Relaxed surfaces of LaCuAl3 (C2/m)

Miller indices refer to the conventional cell with roughly a = 6.1 Å, b = 6.1 Å, c = 52.9 Å, beta = 90.0°. A slab's termination, or an adsorbate's site, needn't be the most stable one. Unless it was free, the lattice is the bulk crystal's, which may come from another functional.

A (001) slab (30 Al, 10 Cu and 10 La atoms), relaxed in r2SCAN:
50
Lattice="4.307 0 0 -0.0007 4.307 0 0 0 65.7841" pbc="T T F"
La 1.077 3.229 7.884
Al 3.231 1.075 8.629
Al 1.078 1.075 10.349
Al 3.231 3.229 10.349
Cu 1.078 3.229 11.529
La 3.231 1.075 13.012
Al 1.078 3.229 13.964
Al 1.078 1.075 15.637
Al 3.231 3.229 15.637
Cu 3.231 1.075 16.847
La 1.078 3.229 18.295
Al 3.232 1.075 19.278
Al 1.078 1.075 20.942
Al 3.231 3.229 20.942
Cu 1.078 3.228 22.16
La 3.231 1.075 23.595
Al 1.077 3.229 24.586
Al 1.078 1.076 26.246
Al 3.23 3.229 26.246
Cu 3.23 1.077 27.458
La 1.077 3.23 28.896
Al 3.251 1.056 29.863
Al 1.126 1.174 31.471
Al 3.133 3.181 31.471
Cu 0.957 3.35 32.791
Cu 3.366 0.94 32.993
Al 1.19 1.109 34.313
Al 3.197 3.117 34.313
Al 1.072 3.235 35.921
La 3.246 1.06 36.888
Cu 1.093 3.214 38.326
Al 1.093 1.061 39.538
Al 3.245 3.214 39.538
Al 3.246 1.061 41.199
La 1.092 3.215 42.189
Cu 3.245 1.062 43.624
Al 1.092 1.062 44.842
Al 3.245 3.215 44.842
Al 1.091 3.215 46.507
La 3.245 1.061 47.489
Cu 1.092 3.215 48.937
Al 1.092 1.061 50.147
Al 3.245 3.215 50.147
Al 3.245 1.061 51.82
La 1.092 3.215 52.772
Cu 3.245 1.061 54.255
Al 1.092 1.061 55.435
Al 3.245 3.215 55.435
Al 1.092 3.215 57.155
La 3.246 1.061 57.9
